Relaxed crystal structures

C4H2O2SCl2 (C2/c), relaxed in r2SCAN+D4:
{"group": "C2/c", "cell": {"a": 7.777, "b": 10.099, "c": 8.401, "beta": 90.42}, "sites": [["C", "8f", 0.0816, 0.0828, 0.2068], ["C", "8f", 0.1423, 0.0378, 0.6741], ["H", "8f", 0.1459, 0.173, 0.1725], ["O", "8f", 0.0815, 0.2345, 0.877], ["S", "4e", 0, 0.8388, 0.25], ["Cl", "8f", 0.1775, 0.4134, 0.42]]}

(C4H8O2)(Cl2) (C2/m), relaxed in revPBE+D3:
{"group": "C2/m", "cell": {"a": 9.316, "b": 8.72, "c": 4.14, "beta": 94.08}, "sites": [["O", "4i", 0.1244, 0, 0.219], ["C", "8j", 0.0812, 0.1353, 0.0371], ["H", "8j", 0.1141, 0.2341, 0.1877], ["H", "8j", 0.1365, 0.1385, 0.8112], ["Cl", "4i", 0.392, 0, 0.4098]]}

(C2H6O)(Cl2) (P2/c), relaxed in r2SCAN+D4:
{"group": "P2/c", "cell": {"a": 5.696, "b": 4.423, "c": 13.659, "beta": 130.06}, "sites": [["O", "2e", 0, 0.285, 0.25], ["C", "4g", 0.2713, 0.4662, 0.3213], ["H", "4g", 0.4653, 0.3121, 0.3746], ["H", "4g", 0.2774, 0.6144, 0.3868], ["H", "4g", 0.2779, 0.6034, 0.2566], ["Cl", "4g", -0.0049, 0.0731, 0.0701]]}

(C2H6O)(Cl2) (P2/c), relaxed in r2SCAN+D4:
{"group": "P2/c", "cell": {"a": 5.69, "b": 4.43, "c": 10.775, "beta": 104.03}, "sites": [["C", "4g", 0.129, 0.0335, 0.1789], ["H", "4g", 0.0039, 0.1138, 0.613], ["H", "4g", 0.2171, 0.1875, 0.1259], ["H", "4g", 0.2645, 0.1041, 0.7436], ["O", "2e", 0, 0.2145, 0.25], ["Cl", "4g", 0.3548, 0.4266, 0.4299]]}

C2H5OCl (P21), relaxed in r2SCAN+D4:
{"group": "P2_1", "cell": {"a": 6.621, "b": 6.723, "c": 4.693, "beta": 105.99}, "sites": [["O", "2a", 0.1998, 0, 1.487], ["Cl", "2a", 0.0289, 0.1924, 1.4824], ["C", "2a", 0.24, -0.017, 0.2006], ["C", "2a", 0.4017, 0.8213, 0.2282], ["H", "2a", 0.2972, 0.1262, 0.1446], ["H", "2a", 0.0932, -0.0527, 0.0346], ["H", "2a", 0.5487, 0.8596, 0.3908], ["H", "2a", 0.3446, 0.6797, 0.2883], ["H", "2a", 0.4329, 0.8036, 1.0132]]}

(C2H6O)(Cl2) (C2/c), relaxed in r2SCAN+D4:
{"group": "C2/c", "cell": {"a": 11.227, "b": 4.141, "c": 14.204, "beta": 124.26}, "sites": [["O", "4e", 0, 0.2111, 0.25], ["C", "8f", 0.1281, 0.4023, 0.3066], ["H", "8f", 0.2183, 0.2347, 0.3468], ["H", "8f", 0.1327, 0.555, 0.3713], ["H", "8f", 0.1319, 0.5537, 0.2454], ["Cl", "8f", -0.001, 0.0434, 0.0704]]}

(C2H6O)(Cl2) (P21/m), relaxed in r2SCAN+D4:
{"group": "P2_1/m", "cell": {"a": 7.38, "b": 8.475, "c": 4.072, "beta": 91.61}, "sites": [["O", "2e", 0.2245, 0.25, 0.7935], ["Cl", "2e", 0.6322, 0.25, 0.5823], ["Cl", "2e", 0.9105, 0.25, 0.6624], ["C", "4f", 0.2509, 0.1105, 0.986], ["H", "4f", 0.2287, 1.0103, 0.8229], ["H", "4f", 0.3894, 0.1084, 0.0873], ["H", "4f", 0.1553, 0.1069, 1.1857]]}
